Relaxed structures from a DFT study of Er on Si's site in GeSi3 (P-4m2)

They can include metastable forms and reference structures, such as a clean host or a free molecule. Learned potentials proposed many of the starting structures, and made any amorphous part.

A periodic cell (ErGe24Si71, charge -1), relaxed in r2SCAN:
96
Lattice="7.7711 0 -10.9852 3.8855 11.6566 -5.4926 7.7711 3.8855 10.9852" pbc="T T T"
Si 9.729 9.733 -13.735
Si 9.7 7.79 -12.396
Si 13.596 11.603 -12.356
Si 9.649 11.672 -12.378
Ge 7.785 3.864 -10.974
Ge 11.646 7.769 -10.993
Ge 11.613 11.669 -10.991
Ge 7.792 0.069 -10.938
Ge 7.745 11.648 -10.949
Si 7.758 5.838 -9.618
Si 11.644 5.829 -9.583
Si 7.758 9.712 -9.567
Si 11.657 9.713 -9.59
Si 15.531 13.607 -9.58
Er 8.335 2.009 -9.014
Si 9.689 5.851 -8.26
Si 9.716 9.713 -8.24
Si 13.59 9.713 -8.225
Si 5.763 3.875 -6.891
Si 9.72 3.945 -6.858
Si 5.814 7.767 -6.908
Si 9.715 7.774 -6.886
Si 13.581 7.775 -6.883
Si 5.784 11.632 -6.916
Si 9.723 11.654 -6.895
Si 13.592 11.663 -6.893
Ge 7.729 3.882 -5.503
Ge 7.759 7.78 -5.501
Ge 11.65 7.778 -5.468
Ge 7.746 11.627 -5.544
Ge 11.658 11.671 -5.481
Ge 15.536 11.665 -5.492
Ge 3.868 3.897 -5.447
Ge 11.659 3.95 -5.434
Si 3.876 1.942 -4.072
Si 7.768 1.948 -4.085
Si 3.878 5.845 -4.08
Si 7.773 5.836 -4.098
Si 3.883 9.72 -4.129
Si 7.772 9.719 -4.089
Si 11.653 9.728 -4.084
Si 15.53 9.725 -4.089
Si 11.69 13.604 -4.07
Si 15.56 13.609 -4.088
Si 11.679 5.877 -4.015
Si 5.812 9.699 -2.769
Si 17.482 9.744 -2.763
Si 1.936 1.949 -2.734
Si 5.824 1.943 -2.74
Si 9.709 1.953 -2.738
Si 5.832 5.834 -2.748
Si 9.706 5.842 -2.731
Si 13.622 5.853 -2.696
Si 9.711 9.718 -2.74
Si 13.59 9.723 -2.736
Si 13.628 13.61 -2.743
Si 1.905 3.931 -1.433
Si 5.837 3.891 -1.405
Si 9.713 3.896 -1.395
Si 13.633 3.897 -1.368
Si 5.83 7.775 -1.399
Si 9.704 7.781 -1.388
Si 13.625 7.797 -1.372
Si 9.68 11.665 -1.408
Si 13.593 11.671 -1.4
Ge 3.859 3.919 -0.049
Ge 7.773 3.882 0.012
Ge 11.662 3.896 0.002
Ge 7.763 7.771 0.021
Ge 11.657 7.772 0.004
Ge 11.635 11.657 -0.01
Ge 15.536 11.682 0.004
Ge 7.768 11.609 0.056
Si 3.928 1.943 1.298
Si 7.741 5.825 1.41
Si 11.601 5.832 1.409
Si 11.647 9.714 1.404
Si 11.637 13.597 1.398
Si 7.786 9.675 1.467
Si 5.816 1.948 2.719
Si 13.596 9.707 2.74
Si 13.588 13.588 2.732
Si 5.808 5.832 2.757
Si 9.675 5.832 2.754
Si 13.483 5.827 2.773
Si 9.729 9.699 2.781
Si 9.703 13.616 2.76
Si 3.016 1.939 3.455
Si 5.798 3.885 4.088
Si 9.705 3.889 4.1
Si 9.713 7.764 4.118
Si 9.711 11.66 4.093
Ge 7.751 3.89 5.489
Ge 7.758 7.772 5.503
Ge 11.655 11.647 5.492
Si 7.765 5.829 6.907

A periodic cell (ErGe12Si35, charge -1), relaxed in r2SCAN:
48
Lattice="-3.8855 -7.7711 -5.4926 3.8855 -7.7711 5.4926 -7.7711 3.8855 5.4926" pbc="T T T"
Si -2.249 -5.813 -2.924
Si -1.936 -9.707 -2.733
Si -6.045 -5.853 -2.378
Si -1.967 -7.699 -1.474
Si -1.967 -3.958 -1.468
Si -1.841 -11.624 -1.4
Si -5.867 -7.855 -1.269
Si -5.849 -3.848 -1.275
Ge -3.845 -7.791 0.024
Ge -0.025 -7.743 -0.01
Ge -0.043 -3.963 0.006
Ge -3.834 -3.866 0.015
Ge -3.79 -11.693 0.064
Ge -7.779 -3.843 0.093
Er -0.859 -13.629 0.818
Si -3.835 -9.725 1.436
Si 0.002 -9.662 1.384
Si 0.04 -5.861 1.429
Si -7.755 -5.84 1.419
Si -3.817 -5.813 1.384
Si 0.011 -2.053 1.409
Si -3.88 -1.975 1.469
Si -7.901 -1.926 1.498
Si -5.754 -5.788 2.697
Si -5.791 -9.731 2.761
Si -1.903 -9.737 2.79
Si -1.896 -5.85 2.782
Si 1.974 -5.878 2.831
Si -1.916 -1.964 2.797
Si -5.878 -1.945 2.762
Si -5.715 -11.72 4.032
Si -5.679 -7.72 3.993
Si 2.013 -7.894 4.086
Si -1.866 -7.787 4.136
Si -5.817 -3.884 4.101
Si -1.878 -3.917 4.134
Si -5.839 -0.028 4.127
Ge -7.539 -7.557 5.388
Ge -7.611 3.573 5.362
Ge -3.83 -7.806 5.519
Ge -3.858 -3.901 5.512
Ge 0.101 -7.821 5.554
Ge -3.923 -0.066 5.586
Si -3.896 -5.851 6.891
Si 0.003 -5.886 6.993
Si -3.885 -1.995 6.966
Si -5.844 -5.88 8.213
Si -1.952 -5.88 8.226

A periodic cell (ErGe24Si71, charge -1), relaxed in r2SCAN:
96
Lattice="7.7711 0 -10.9852 3.8855 11.6566 -5.4926 7.7711 3.8855 10.9852" pbc="T T T"
Si 9.721 9.711 -13.726
Si 13.551 11.726 -12.477
Si 9.722 7.783 -12.377
Si 9.667 11.594 -12.288
Ge 7.941 4.168 -11.093
Ge 7.78 7.836 -10.991
Ge 11.671 7.775 -10.98
Ge 11.673 11.655 -10.98
Ge 7.736 11.624 -10.918
Si 11.637 5.832 -9.581
Si 7.78 5.943 -9.574
Si 7.78 9.704 -9.551
Si 11.666 9.721 -9.571
Si 15.525 13.589 -9.616
Si 9.438 1.949 -8.438
Si 5.85 9.662 -8.267
Si 5.833 5.827 -8.238
Si 9.708 5.827 -8.227
Si 9.728 9.708 -8.22
Si 13.606 9.709 -8.234
Si 9.676 3.823 -6.967
Si 5.923 11.6 -6.974
Si 5.836 7.762 -6.886
Si 9.73 7.763 -6.875
Si 13.6 7.77 -6.886
Si 9.718 11.664 -6.888
Si 13.604 11.662 -6.894
Si 5.787 3.955 -6.797
Ge 4.05 11.374 -5.607
Ge 7.788 3.893 -5.485
Ge 11.609 3.882 -5.52
Ge 7.782 7.767 -5.482
Ge 11.67 7.767 -5.467
Ge 7.788 11.667 -5.478
Ge 11.66 11.669 -5.497
Ge 15.544 11.66 -5.491
Ge 3.853 3.918 -5.438
Si 3.889 1.95 -4.088
Si 7.775 1.951 -4.08
Si 3.901 5.842 -4.07
Si 7.795 5.83 -4.072
Si 11.68 5.814 -4.068
Si 3.895 9.604 -4.084
Si 7.775 9.715 -4.081
Si 11.653 9.732 -4.093
Si 15.551 9.724 -4.084
Si 11.634 13.609 -4.081
Si 15.546 13.599 -4.071
Si 1.979 5.88 -2.777
Si 13.591 9.736 -2.762
Si 1.957 1.939 -2.746
Si 5.831 1.945 -2.744
Si 9.728 1.949 -2.74
Si 5.849 5.827 -2.734
Si 9.739 5.83 -2.728
Si 13.638 5.817 -2.708
Si 5.827 9.712 -2.741
Si 9.722 9.709 -2.734
Si 13.585 13.604 -2.747
Si 2.04 3.943 -1.484
Si 13.674 3.812 -1.413
Si 5.855 3.886 -1.391
Si 9.763 3.896 -1.377
Si 5.848 7.777 -1.396
Si 9.758 7.765 -1.374
Si 13.665 7.83 -1.405
Si 9.694 11.665 -1.406
Si 13.6 11.67 -1.397
Ge 7.713 11.657 -0.053
Ge 3.911 3.877 0.006
Ge 7.8 3.89 0.008
Ge 11.723 3.891 0.034
Ge 7.79 7.766 0.009
Ge 11.714 7.763 0.042
Ge 11.644 11.658 -0.009
Er 14.724 5.826 0.856
Si 3.776 1.951 1.433
Si 7.73 5.832 1.417
Si 7.761 9.73 1.384
Si 11.659 9.729 1.415
Si 11.655 13.596 1.403
Si 11.61 5.829 1.508
Si 5.775 1.94 2.724
Si 9.701 9.711 2.735
Si 9.689 13.568 2.712
Si 5.796 5.82 2.755
Si 9.649 5.824 2.764
Si 13.347 5.832 3.095
Si 5.802 3.874 4.093
Si 9.706 3.882 4.11
Si 9.71 7.779 4.1
Si 9.712 11.647 4.086
Ge 7.752 3.882 5.492
Ge 7.771 7.771 5.5
Ge 11.661 11.594 5.479
Si 7.785 5.828 6.904

A periodic cell (ErGe12Si35, charge +1), relaxed in r2SCAN:
48
Lattice="-3.8855 -7.7711 -5.4926 3.8855 -7.7711 5.4926 -7.7711 3.8855 5.4926" pbc="T T T"
Si -1.967 -9.716 -2.765
Si -6.088 -6.08 -2.761
Si -2.024 -11.682 -1.498
Si -5.931 -7.901 -1.355
Si -1.927 -7.835 -1.376
Si -5.975 -3.975 -1.39
Si -1.853 -3.918 -1.386
Ge -3.907 -3.919 -0.055
Ge -3.919 -7.808 -0.045
Ge -7.872 -3.919 0.015
Ge 0.026 -3.809 0.051
Ge -0.075 -15.212 0.159
Si -3.915 -9.766 1.331
Si -3.894 -5.861 1.333
Si 0.011 -9.694 1.357
Si -7.801 -5.864 1.397
Si -0.027 -5.823 1.399
Si -7.697 -1.958 1.379
Si -3.881 -1.977 1.367
Si -0.026 -1.777 1.417
Er -0.088 -12.348 2.269
Si -1.988 -9.798 2.694
Si -5.838 -9.739 2.685
Si -1.976 -5.893 2.708
Si 1.902 -5.882 2.723
Si -5.821 -5.797 2.663
Si -1.961 -2.014 2.727
Si -5.797 -1.947 2.725
Si 1.947 -9.736 2.76
Si -9.523 -2.076 2.767
Si -5.769 -7.755 3.949
Si -1.977 -7.844 4.046
Si -5.824 -3.895 4.044
Si -5.944 -11.592 4.134
Si -1.966 -3.961 4.055
Si -5.856 0.005 4.075
Si 1.909 -7.745 4.155
Ge -7.758 -7.799 5.169
Ge -3.911 -7.801 5.465
Ge -0.073 -7.809 5.478
Ge -7.759 -3.862 5.453
Ge -3.903 -3.912 5.463
Ge -0.03 -3.944 5.459
Ge -3.958 -0.056 5.534
Si -0.181 -5.859 6.887
Si -3.937 -5.846 6.863
Si -3.933 -1.996 6.89
Si -2.072 -5.799 8.272

A periodic cell (ErGe24Si71, charge +1), relaxed in r2SCAN:
96
Lattice="7.7711 0 -10.9852 3.8855 11.6566 -5.4926 7.7711 3.8855 10.9852" pbc="T T T"
Si 9.722 9.708 -13.727
Si 9.722 7.781 -12.382
Si 9.654 11.592 -12.315
Si 13.667 11.606 -12.297
Ge 11.66 7.775 -10.984
Ge 11.655 11.657 -10.992
Ge 7.78 0.311 -10.778
Si 7.763 5.87 -9.662
Si 11.644 5.828 -9.592
Si 11.659 9.72 -9.582
Si 7.727 9.735 -9.512
Si 15.572 13.617 -9.518
Er 7.74 3.223 -8.694
Si 9.706 5.801 -8.259
Si 9.932 1.761 -8.23
Si 9.714 9.7 -8.246
Si 13.599 9.718 -8.232
Si 5.79 9.758 -8.162
Si 9.805 3.843 -6.868
Si 5.829 7.783 -6.88
Si 9.698 7.759 -6.897
Si 13.579 7.78 -6.891
Si 9.718 11.654 -6.913
Si 13.599 11.667 -6.897
Si 5.711 3.856 -6.843
Si 5.786 11.74 -6.797
Ge 7.765 3.862 -5.509
Ge 11.718 3.875 -5.455
Ge 7.77 7.778 -5.487
Ge 11.641 7.778 -5.495
Ge 3.9 7.878 -5.471
Ge 7.793 11.655 -5.499
Ge 11.65 11.676 -5.514
Ge 15.537 11.678 -5.491
Si 3.888 1.945 -4.081
Si 7.768 1.933 -4.088
Si 7.771 5.831 -4.104
Si 11.643 5.846 -4.088
Si 3.895 5.922 -4.08
Si 7.772 9.727 -4.079
Si 11.623 9.75 -4.112
Si 15.527 9.744 -4.09
Si 11.703 13.61 -4.092
Si 15.557 13.619 -4.083
Si 3.905 9.867 -4.046
Si 1.949 1.939 -2.757
Si 13.585 5.837 -2.76
Si 13.559 9.765 -2.787
Si 17.492 9.767 -2.782
Si 5.826 1.946 -2.749
Si 9.709 1.95 -2.746
Si 5.836 5.823 -2.748
Si 9.706 5.824 -2.749
Si 5.847 9.71 -2.72
Si 9.708 9.723 -2.739
Si 9.795 13.597 -2.732
Si 13.623 13.622 -2.741
Si 2 3.928 -1.497
Si 13.525 7.827 -1.494
Si 5.827 3.887 -1.399
Si 9.698 3.889 -1.402
Si 5.836 7.765 -1.396
Si 9.702 7.779 -1.4
Si 9.729 11.664 -1.379
Si 13.577 11.684 -1.402
Si 13.641 3.991 -1.293
Ge 15.535 7.725 -0.295
Ge 3.879 3.881 -0.004
Ge 7.765 3.898 0.008
Ge 11.633 3.898 0.001
Ge 7.77 7.786 0.015
Ge 11.647 7.774 -0.002
Ge 11.66 11.678 0.031
Ge 15.528 11.724 -0.021
Ge 7.83 11.649 0.077
Ge 15.497 15.523 0.051
Si 4.013 1.938 1.395
Si 7.713 5.845 1.41
Si 11.515 5.835 1.403
Si 11.648 9.718 1.409
Si 11.652 13.634 1.443
Si 7.797 9.712 1.453
Si 13.591 9.699 2.746
Si 13.355 5.651 2.773
Si 5.791 5.835 2.754
Si 9.622 5.847 2.765
Si 9.733 9.736 2.787
Si 9.745 13.667 2.825
Si 5.851 3.891 4.087
Si 9.702 3.904 4.101
Si 9.68 7.793 4.11
Si 9.724 11.702 4.125
Ge 7.772 3.9 5.511
Ge 7.742 7.79 5.505
Ge 11.576 7.809 5.558
Si 7.768 5.85 6.903

A periodic cell (ErGe12Si35, charge +1), relaxed in r2SCAN:
48
Lattice="-3.8855 -7.7711 -5.4926 3.8855 -7.7711 5.4926 -7.7711 3.8855 5.4926" pbc="T T T"
Er -3.348 -6.321 -4.384
Si -5.703 -5.882 -2.819
Si -5.803 -3.942 -1.454
Si -1.937 -11.601 -1.427
Si -5.824 -7.75 -1.397
Si -1.898 -7.741 -1.345
Si -1.917 -3.747 -1.313
Ge -3.863 -11.659 -0.005
Ge -7.745 -7.778 0.015
Ge -3.886 -7.763 0.011
Ge -7.735 -3.896 0.01
Ge -3.901 -3.874 0.018
Si -0.033 -9.753 1.375
Si -3.875 -9.721 1.394
Si -7.734 -5.833 1.401
Si -3.856 -5.824 1.399
Si -0.001 -5.82 1.413
Si -7.701 -1.925 1.42
Si -3.85 -1.941 1.408
Si 0.033 -1.914 1.501
Si -5.836 -9.697 2.723
Si -1.944 -9.74 2.746
Si -5.792 -5.823 2.732
Si -9.648 -5.76 2.761
Si -1.933 -5.832 2.761
Si -5.769 -1.949 2.77
Si -1.947 -1.936 2.787
Si -9.386 -1.822 3.041
Si -5.767 -11.693 4.02
Si 1.809 -7.776 3.964
Si -5.829 -7.756 4.071
Si -1.934 -7.798 4.077
Si -5.816 -3.9 4.089
Si -1.926 -3.893 4.097
Si -5.784 0.007 4.089
Ge -7.854 3.231 4.998
Ge -3.881 -7.774 5.477
Ge -0.015 -7.781 5.502
Ge -7.79 -7.74 5.453
Ge -7.731 -3.875 5.525
Ge -3.873 -3.89 5.488
Ge -7.708 0.055 5.524
Si -3.877 -5.838 6.869
Si 0.086 -5.833 6.882
Si -3.891 -1.955 6.883
Si -5.864 -5.857 8.145
Si -1.891 -5.877 8.168
Si -5.819 -1.883 8.221

A periodic cell (ErGe12Si35, atomic moments summing to 0.6 μB), relaxed in r2SCAN:
48
Lattice="-3.8855 -7.7711 -5.4926 3.8855 -7.7711 5.4926 -7.7711 3.8855 5.4926" pbc="T T T"
Si -5.872 -5.835 -2.69
Si -1.951 -11.59 -1.417
Si -5.863 -7.752 -1.362
Si -1.907 -7.729 -1.37
Si -5.833 -3.881 -1.4
Si -1.921 -3.855 -1.384
Ge -3.877 -11.637 0.025
Ge -7.787 -7.765 0.047
Ge 0.008 -7.756 0.047
Ge -3.883 -7.741 0.003
Ge -3.872 -3.859 -0.005
Ge 0.004 -3.9 0.055
Ge -7.733 -3.844 0.058
Er 0.017 -13.998 0.937
Si -3.892 -9.684 1.406
Si -0.034 -9.705 1.408
Si -7.753 -5.81 1.418
Si -3.86 -5.792 1.389
Si -0.001 -5.843 1.444
Si -3.868 -1.938 1.42
Si 0.008 -1.96 1.506
Si -7.741 -1.908 1.468
Si 1.901 -9.732 2.71
Si -5.786 -5.768 2.73
Si -1.964 -9.705 2.763
Si -5.841 -9.643 2.754
Si -9.685 -5.769 2.768
Si -1.945 -5.821 2.776
Si 1.948 -5.785 2.776
Si -9.651 -1.909 2.81
Si -5.795 -1.907 2.778
Si -1.959 -1.923 2.797
Si 1.848 -7.774 4.041
Si -5.741 -11.613 4.059
Si -1.949 -7.769 4.11
Si -5.807 -7.686 4.069
Si -5.828 -3.855 4.108
Si -1.936 -3.879 4.114
Si -5.827 0.041 4.114
Ge -7.777 3.066 4.943
Ge -7.763 -7.602 5.401
Ge -3.891 -7.758 5.524
Ge -0.019 -7.764 5.538
Ge -3.887 -3.861 5.511
Si -3.908 -5.802 6.898
Si 0.002 -5.815 6.922
Si -3.902 -1.931 6.921
Si -1.951 -5.806 8.224

A periodic cell (ErGe24Si71, atomic moments summing to 0.6 μB), relaxed in r2SCAN:
96
Lattice="7.7711 0 -10.9852 3.8855 11.6566 -5.4926 7.7711 3.8855 10.9852" pbc="T T T"
Si 9.713 7.781 -12.405
Si 9.672 11.693 -12.385
Si 13.63 11.681 -12.374
Ge 7.772 3.787 -10.975
Ge 11.647 7.784 -10.994
Ge 11.646 11.678 -11.011
Er 7.903 1.354 -9.632
Si 7.769 5.777 -9.619
Si 11.639 5.839 -9.593
Si 7.781 9.677 -9.615
Si 11.655 9.737 -9.6
Si 15.505 13.59 -9.632
Si 9.697 5.839 -8.261
Si 9.711 9.725 -8.257
Si 13.596 9.718 -8.253
Si 9.973 2.027 -8.065
Si 5.911 11.667 -6.982
Si 5.805 3.906 -6.888
Si 5.834 7.769 -6.912
Si 9.71 7.783 -6.918
Si 13.591 7.78 -6.906
Si 9.707 11.675 -6.912
Si 13.595 11.664 -6.911
Si 9.742 3.966 -6.835
Ge 3.881 3.885 -5.489
Ge 7.759 3.895 -5.498
Ge 11.677 3.929 -5.464
Ge 7.773 7.772 -5.508
Ge 11.647 7.782 -5.511
Ge 7.78 11.674 -5.476
Ge 11.653 11.668 -5.512
Ge 15.535 11.66 -5.503
Si 3.885 1.937 -4.108
Si 7.762 1.955 -4.098
Si 3.875 5.808 -4.077
Si 7.768 5.84 -4.094
Si 11.67 5.868 -4.076
Si 3.881 9.655 -4.079
Si 7.78 9.717 -4.104
Si 11.65 9.73 -4.111
Si 15.536 9.725 -4.093
Si 11.7 13.61 -4.102
Si 15.549 13.61 -4.107
Si 9.705 1.946 -2.762
Si 5.818 1.957 -2.76
Si 5.827 5.845 -2.751
Si 9.715 5.844 -2.754
Si 13.605 5.888 -2.754
Si 5.845 9.746 -2.761
Si 9.718 9.719 -2.758
Si 13.584 9.721 -2.763
Si 9.775 13.607 -2.76
Si 13.623 13.604 -2.752
Si 17.468 13.626 -2.747
Si 13.472 3.897 -1.506
Si 1.917 3.915 -1.408
Si 5.82 3.901 -1.411
Si 9.701 3.897 -1.419
Si 5.816 7.797 -1.41
Si 9.713 7.784 -1.405
Si 13.623 7.809 -1.389
Si 9.72 11.665 -1.416
Si 13.602 11.66 -1.414
Ge 3.873 3.899 -0.019
Ge 7.763 3.89 -0.013
Ge 11.622 3.908 0.011
Ge 7.765 7.78 -0.012
Ge 11.659 7.78 -0.009
Ge 7.789 11.617 0.001
Ge 15.548 11.618 -0.022
Ge 11.658 11.662 -0.008
Ge 15.522 15.515 0.005
Si 3.958 1.978 1.41
Si 7.73 5.837 1.388
Si 11.595 5.855 1.415
Si 7.785 9.704 1.42
Si 11.656 9.723 1.399
Si 11.648 13.614 1.392
Si 5.802 5.835 2.734
Si 9.657 5.837 2.73
Si 13.606 9.711 2.727
Si 9.664 13.581 2.684
Si 13.623 13.578 2.705
Si 13.464 5.866 2.792
Si 9.723 9.709 2.751
Si 5.823 3.897 4.081
Si 9.708 3.895 4.077
Si 9.713 7.773 4.092
Si 9.702 11.669 4.078
Ge 11.621 14.912 4.957
Ge 7.767 3.894 5.478
Ge 7.764 7.784 5.481
Ge 11.656 11.603 5.47
Si 7.767 5.841 6.881
Si 9.713 5.872 8.21
Si 9.714 9.725 8.228

A periodic cell (ErGe12Si35, atomic moments summing to 0.6 μB), relaxed in r2SCAN:
48
Lattice="-3.8855 -7.7711 -5.4926 3.8855 -7.7711 5.4926 -7.7711 3.8855 5.4926" pbc="T T T"
Si -5.853 -5.849 -2.717
Si -1.961 -11.6 -1.423
Si -5.864 -7.762 -1.365
Si -1.898 -7.736 -1.35
Si -5.838 -3.897 -1.406
Si -1.912 -3.835 -1.354
Ge -3.88 -11.648 0.02
Ge -7.787 -7.774 0.048
Ge -3.887 -7.755 0.007
Ge -3.881 -3.866 0.003
Ge 0.015 -7.789 0.06
Ge -7.745 -3.859 0.058
Ge 0.013 -3.888 0.068
Er 0.168 -14.07 1.026
Si -0.037 -9.757 1.398
Si -3.894 -9.7 1.408
Si -0.007 -5.853 1.433
Si -7.753 -5.819 1.422
Si -3.864 -5.806 1.393
Si -3.861 -1.942 1.423
Si -7.73 -1.918 1.47
Si 0.013 -1.944 1.51
Si 1.894 -9.748 2.702
Si -5.79 -5.785 2.738
Si -5.843 -9.658 2.754
Si -1.962 -9.72 2.762
Si -9.68 -5.764 2.774
Si -1.946 -5.833 2.772
Si 1.935 -5.787 2.761
Si -5.785 -1.919 2.778
Si -1.955 -1.938 2.801
Si -9.576 -1.893 2.886
Si 1.817 -7.781 4.01
Si -5.762 -11.63 4.059
Si -1.962 -7.781 4.108
Si -5.833 -7.707 4.076
Si -5.832 -3.869 4.109
Si -1.94 -3.894 4.116
Si -5.827 0.029 4.115
Ge -7.82 3.076 4.932
Ge -7.792 -7.693 5.422
Ge -3.907 -7.775 5.516
Ge -0.028 -7.776 5.527
Ge -3.892 -3.88 5.51
Si -3.908 -5.823 6.897
Si 0.003 -5.827 6.909
Si -3.904 -1.946 6.917
Si -1.945 -5.824 8.219

A periodic cell (ErGe24Si71, atomic moments summing to 0.6 μB), relaxed in r2SCAN:
96
Lattice="7.7711 0 -10.9852 3.8855 11.6566 -5.4926 7.7711 3.8855 10.9852" pbc="T T T"
Si 9.716 7.781 -12.405
Si 9.674 11.696 -12.386
Si 13.629 11.686 -12.367
Ge 7.787 3.777 -10.953
Ge 11.646 7.793 -10.99
Ge 11.643 11.686 -11.008
Er 8.004 1.332 -9.617
Si 7.777 5.779 -9.613
Si 11.647 5.848 -9.587
Si 7.784 9.68 -9.613
Si 11.656 9.745 -9.594
Si 15.505 13.591 -9.63
Si 5.841 5.824 -8.256
Si 9.704 5.854 -8.254
Si 5.853 9.694 -8.276
Si 9.71 9.736 -8.251
Si 13.597 9.723 -8.248
Si 10.019 2.053 -8.013
Si 5.902 11.669 -6.974
Si 5.815 3.892 -6.899
Si 5.836 7.769 -6.91
Si 9.714 7.797 -6.911
Si 13.595 7.785 -6.9
Si 9.706 11.685 -6.904
Si 13.595 11.668 -6.905
Si 9.745 3.996 -6.812
Ge 3.89 3.877 -5.494
Ge 7.755 3.905 -5.49
Ge 7.774 7.779 -5.506
Ge 11.652 7.788 -5.505
Ge 7.775 11.681 -5.47
Ge 11.654 11.67 -5.503
Ge 15.536 11.661 -5.5
Ge 11.685 3.941 -5.448
Si 3.887 1.937 -4.103
Si 7.764 1.962 -4.093
Si 3.883 5.804 -4.082
Si 7.77 5.851 -4.087
Si 11.676 5.88 -4.063
Si 3.88 9.653 -4.083
Si 7.783 9.723 -4.099
Si 11.657 9.731 -4.101
Si 15.541 9.727 -4.09
Si 11.705 13.614 -4.096
Si 15.553 13.61 -4.104
Si 9.706 1.949 -2.759
Si 5.819 1.965 -2.755
Si 9.723 9.722 -2.752
Si 13.594 9.719 -2.753
Si 5.843 9.754 -2.764
Si 9.78 13.613 -2.755
Si 9.717 5.848 -2.747
Si 5.828 5.855 -2.748
Si 13.611 5.893 -2.744
Si 13.629 13.606 -2.748
Si 17.473 13.627 -2.744
Si 13.465 3.898 -1.508
Si 1.918 3.92 -1.405
Si 5.823 3.91 -1.406
Si 9.702 3.899 -1.414
Si 5.816 7.807 -1.404
Si 9.718 7.788 -1.399
Si 13.636 7.807 -1.373
Si 9.725 11.669 -1.413
Si 13.607 11.662 -1.41
Ge 3.875 3.911 -0.017
Ge 7.765 3.894 -0.009
Ge 11.622 3.909 0.013
Ge 7.768 7.783 -0.008
Ge 11.665 7.78 -0.003
Ge 7.794 11.62 0.003
Ge 15.553 11.618 -0.018
Ge 11.663 11.664 -0.005
Ge 15.527 15.518 0.007
Si 3.962 1.99 1.414
Si 7.739 5.84 1.392
Si 11.611 5.853 1.419
Si 7.786 9.706 1.425
Si 11.661 9.724 1.403
Si 11.649 13.615 1.397
Si 5.811 5.841 2.74
Si 9.67 5.837 2.734
Si 9.662 13.583 2.686
Si 13.515 5.853 2.759
Si 9.727 9.711 2.754
Si 5.825 3.903 4.088
Si 9.711 3.897 4.082
Si 9.717 7.772 4.095
Si 9.703 11.67 4.081
Ge 11.605 14.926 4.965
Ge 7.77 3.896 5.483
Ge 7.769 7.786 5.486
Ge 11.658 11.602 5.471
Si 7.77 5.843 6.886
Si 9.716 5.875 8.217
Si 9.721 9.725 8.226

A periodic cell (ErGe12Si35, atomic moments summing to 0.6 μB), relaxed in r2SCAN:
48
Lattice="-3.8855 -7.7711 -5.4926 3.8855 -7.7711 5.4926 -7.7711 3.8855 5.4926" pbc="T T T"
Si -5.88 -5.802 -2.705
Si -2.066 -11.644 -1.485
Si -5.831 -7.743 -1.395
Si -5.871 -3.883 -1.362
Si -1.906 -7.796 -1.341
Si -1.878 -3.876 -1.337
Ge -3.917 -11.652 0.041
Ge -7.761 -7.764 0.015
Ge -3.882 -7.756 0.006
Ge -7.794 -3.862 0.05
Ge -3.872 -3.852 -0.009
Ge 0.017 -7.759 0.066
Ge 0.032 -3.827 0.07
Er 0.152 -13.099 1.108
Si -3.897 -9.692 1.41
Si -7.761 -5.826 1.415
Si -3.852 -5.795 1.373
Si -0.003 -5.788 1.429
Si -3.851 -1.936 1.418
Si 0.01 -1.856 1.4
Si -0.011 -9.712 1.502
Si -7.733 -1.952 1.486
Si -5.844 -9.748 2.749
Si 1.938 -5.862 2.748
Si -9.728 -5.775 2.719
Si -5.781 -5.803 2.718
Si -1.987 -9.713 2.799
Si -1.947 -5.81 2.768
Si -5.774 -1.939 2.771
Si -1.917 -1.905 2.754
Si -9.551 -1.952 2.927
Si -5.751 -7.77 4.042
Si -5.83 -11.698 4.08
Si -1.951 -7.757 4.112
Si 1.917 -7.814 4.06
Si -5.828 -3.889 4.106
Si -1.945 -3.855 4.092
Si -5.823 0.001 4.111
Ge -7.815 -6.99 4.935
Ge 0.005 -7.771 5.508
Ge -3.889 -3.877 5.504
Ge -3.883 -7.79 5.555
Si -3.892 -5.822 6.895
Si -0.013 -5.837 6.917
Si -3.897 -1.934 6.899
Si -5.808 -5.871 8.248
Si -1.946 -5.852 8.231
Ge -3.914 -3.908 10.911

A periodic cell (ErGe12Si35, charge -1), relaxed in r2SCAN:
48
Lattice="-3.8855 -7.7711 -5.4926 3.8855 -7.7711 5.4926 -7.7711 3.8855 5.4926" pbc="T T T"
Si -5.876 -5.85 -2.727
Si -2.011 -11.715 -1.459
Si -5.834 -7.783 -1.413
Si -1.911 -7.776 -1.419
Si -5.866 -3.921 -1.382
Si -1.879 -3.896 -1.395
Ge -7.761 -7.781 0.009
Ge -3.865 -7.77 -0.03
Ge -0.006 -7.695 0.041
Ge -7.791 -3.882 0.028
Ge -3.857 -3.866 -0.037
Ge 0.023 -3.793 0.048
Er -0.026 -12.855 0.957
Si -3.848 -5.809 1.349
Si -3.881 -9.716 1.376
Si -0.016 -9.711 1.431
Si -7.751 -5.84 1.404
Si 0.001 -5.743 1.426
Si -3.852 -1.947 1.389
Si 0.033 -1.818 1.368
Si -7.735 -1.957 1.452
Si -5.815 -9.789 2.727
Si -9.703 -5.828 2.737
Si -5.777 -5.85 2.715
Si -1.945 -5.825 2.746
Si -1.902 -1.933 2.715
Si -1.969 -9.755 2.766
Si -5.78 -1.974 2.753
Si -9.659 -1.933 2.77
Si -5.736 -7.834 4.031
Si 1.947 -7.837 4.049
Si -5.83 -11.727 4.062
Si -1.928 -7.792 4.072
Si -5.835 -3.912 4.091
Si -1.934 -3.879 4.072
Si -5.825 -0.033 4.094
Ge -7.766 -6.685 4.658
Ge -7.779 -11.564 5.444
Ge -3.851 -7.802 5.516
Ge 0.022 -7.775 5.48
Ge -3.885 -3.88 5.484
Ge -0.01 -3.916 5.515
Si -0.024 -5.859 6.917
Si -3.904 -5.836 6.868
Si -3.887 -1.952 6.894
Si -5.832 -5.881 8.216
Si -1.967 -5.885 8.22
Si -5.827 -2.004 8.237
